Relaxed structures: P42/mnm CrO2(100) on Cmcm TiSi2(001)

4 cells of CrO2(100) on 2 of TiSi2(001), with [012] along [1-10]; the film is strained by −2.6% and −4.9% in the plane and +4.2% along its normal. The learned potential PET-MAD placed the film on the substrate, for up to three pairs of terminations. DFT then relaxed up to 6 Å on each side of the interface, with the rest of the substrate held and the rest of the film rigid, and the same atoms of each slab alone.

The interface (24 Cr, 48 O, 28 Si and 14 Ti atoms), relaxed in r2SCAN+rVV10:
114
Lattice="-1.7612 6.7505 0 -7.0448 0 0 0 0 40.32" pbc="T T F"
Si -5.283 0.593 7.377
Si -1.761 0.593 7.377
Si -7.045 3.375 7.528
Si -3.523 3.375 7.528
Ti -5.282 5.375 7.578
Ti -1.759 5.375 7.578
Si -5.28 3.388 9.236
Si -1.758 3.388 9.236
Ti -7.044 1.374 9.261
Ti -3.521 1.374 9.261
Si -7.044 5.963 9.295
Si -3.522 5.963 9.295
Si -5.284 0.813 11.048
Si -1.762 0.813 11.048
Si -7.045 3.367 11.051
Si -3.523 3.367 11.051
Ti -5.283 5.349 11.077
Ti -1.761 5.349 11.077
Ti -7.045 1.392 12.809
Ti -3.522 1.392 12.809
Si -5.284 3.379 12.809
Si -1.761 3.379 12.809
Si -7.045 5.962 12.809
Si -3.522 5.962 12.809
Si -5.298 0.783 14.583
Si -1.738 0.796 14.589
Si -7.024 3.369 14.637
Si -3.552 3.385 14.595
Ti -5.284 5.38 14.598
Ti -1.761 5.379 14.599
Ti -3.537 1.371 16.264
Si -1.807 3.389 16.295
Si -7.021 6.012 16.406
Ti -7.002 1.376 16.46
Si -5.268 3.4 16.505
Si -3.547 6.112 16.458
Si -7.157 3.342 18.114
Ti -1.807 5.316 18.07
Si -1.867 1.235 18.187
Si -3.489 3.11 18.239
Ti -5.302 5.484 18.18
Si -5.112 0.776 18.389
O -2.203 0.267 19.532
O -4.482 2.11 19.475
O -6.411 3.961 19.511
O -1.832 5.379 19.871
Cr -2.791 1.889 20.773
Cr -7.187 5.327 20.812
Cr -0.627 0.161 20.87
Cr -4.998 3.58 20.85
O -1.061 1.884 21.367
O -3.273 3.537 21.427
O -5.419 5.264 21.41
O -5.936 0.219 21.454
O -3.541 0.971 22.154
O -5.744 2.667 22.173
O -7.916 4.359 22.182
O -3.097 6.045 22.228
Cr -5.209 1.081 23.061
Cr -7.409 2.78 23.058
Cr -2.556 4.446 23.064
Cr -4.776 6.144 23.066
O -6.9 1.169 23.839
O -2.052 2.841 23.834
O -4.252 4.537 23.845
O -6.46 6.225 23.842
O -2.27 0.334 24.477
O -4.464 2.021 24.47
O -6.668 3.704 24.473
O -1.823 5.391 24.477
Cr -0.606 0.211 25.333
Cr -2.807 1.896 25.337
Cr -5.006 3.585 25.334
Cr -7.21 5.271 25.339
O -6.008 0.066 26.217
O -1.164 1.753 26.217
O -3.366 3.441 26.217
O -5.567 5.129 26.217
O -3.586 0.909 26.7
O -5.788 2.597 26.7
O -7.989 4.285 26.7
O -3.146 5.972 26.7
Cr -5.208 1.087 27.605
Cr -7.41 2.775 27.605
Cr -2.567 4.462 27.605
Cr -4.768 6.15 27.605
O -6.83 1.265 28.511
O -1.987 2.952 28.511
O -4.189 4.64 28.511
O -6.39 6.328 28.511
O -2.207 0.421 28.994
O -4.409 2.108 28.994
O -6.61 3.796 28.994
O -1.767 5.484 28.994
Cr -0.585 0.243 29.9
Cr -2.787 1.931 29.9
Cr -4.988 3.619 29.9
Cr -7.19 5.306 29.9
O -6.008 0.066 30.806
O -1.164 1.753 30.806
O -3.366 3.441 30.806
O -5.567 5.129 30.806
O -3.586 0.909 31.289
O -5.788 2.597 31.289
O -7.989 4.285 31.289
O -3.146 5.972 31.289
Cr -5.208 1.087 32.194
Cr -7.41 2.775 32.194
Cr -2.567 4.462 32.194
Cr -4.768 6.15 32.194
O -6.83 1.265 33.1
O -1.987 2.952 33.1
O -4.189 4.64 33.1
O -6.39 6.328 33.1

The strained slab of P42/mnm CrO2(100) alone (24 Cr and 48 O atoms), relaxed in r2SCAN+rVV10:
72
Lattice="-1.7612 6.7505 0 -7.0448 0 0 0 0 26.88" pbc="T T F"
O -1.472 1.37 6.812
O -3.677 3.05 6.816
O -5.888 4.728 6.822
O -8.088 6.422 6.82
Cr -7.083 0.957 7.806
Cr -2.237 2.643 7.807
Cr -4.439 4.329 7.801
Cr -6.644 6.017 7.798
O -5.273 1.018 8.432
O -7.473 2.702 8.44
O -2.625 4.387 8.436
O -4.827 6.079 8.429
O -0.697 0.112 9.171
O -2.898 1.798 9.17
O -5.099 3.486 9.173
O -7.302 5.175 9.174
Cr -2.416 0.155 10.035
Cr -4.616 1.845 10.035
Cr -6.814 3.537 10.036
Cr -1.972 5.221 10.035
O -4.095 0.25 10.817
O -6.294 1.942 10.82
O -1.449 3.63 10.821
O -3.654 5.314 10.818
O -1.663 1.109 11.456
O -3.864 2.795 11.458
O -6.066 4.483 11.46
O -8.268 6.171 11.459
Cr -7.05 0.984 12.316
Cr -2.206 2.671 12.316
Cr -4.407 4.359 12.317
Cr -6.609 6.048 12.317
O -5.406 0.841 13.198
O -7.608 2.529 13.198
O -2.764 4.217 13.198
O -4.966 5.904 13.198
O -2.985 1.685 13.681
O -5.186 3.373 13.681
O -7.388 5.061 13.681
O -2.544 6.748 13.681
Cr -2.405 0.175 14.587
Cr -4.607 1.863 14.587
Cr -6.808 3.55 14.587
Cr -1.965 5.238 14.587
O -4.027 0.353 15.493
O -6.229 2.04 15.493
O -1.385 3.728 15.493
O -3.587 5.416 15.493
O -1.606 1.197 15.976
O -3.807 2.884 15.976
O -6.009 4.572 15.976
O -8.21 6.26 15.976
Cr -7.028 1.019 16.882
Cr -2.185 2.707 16.882
Cr -4.386 4.394 16.882
Cr -6.588 6.082 16.882
O -5.406 0.841 17.788
O -7.608 2.529 17.788
O -2.764 4.217 17.788
O -4.966 5.904 17.788
O -2.985 1.685 18.27
O -5.186 3.373 18.27
O -7.388 5.061 18.27
O -2.544 6.748 18.27
Cr -2.405 0.175 19.176
Cr -4.607 1.863 19.176
Cr -6.808 3.55 19.176
Cr -1.965 5.238 19.176
O -4.027 0.353 20.082
O -6.229 2.04 20.082
O -1.385 3.728 20.082
O -3.587 5.416 20.082
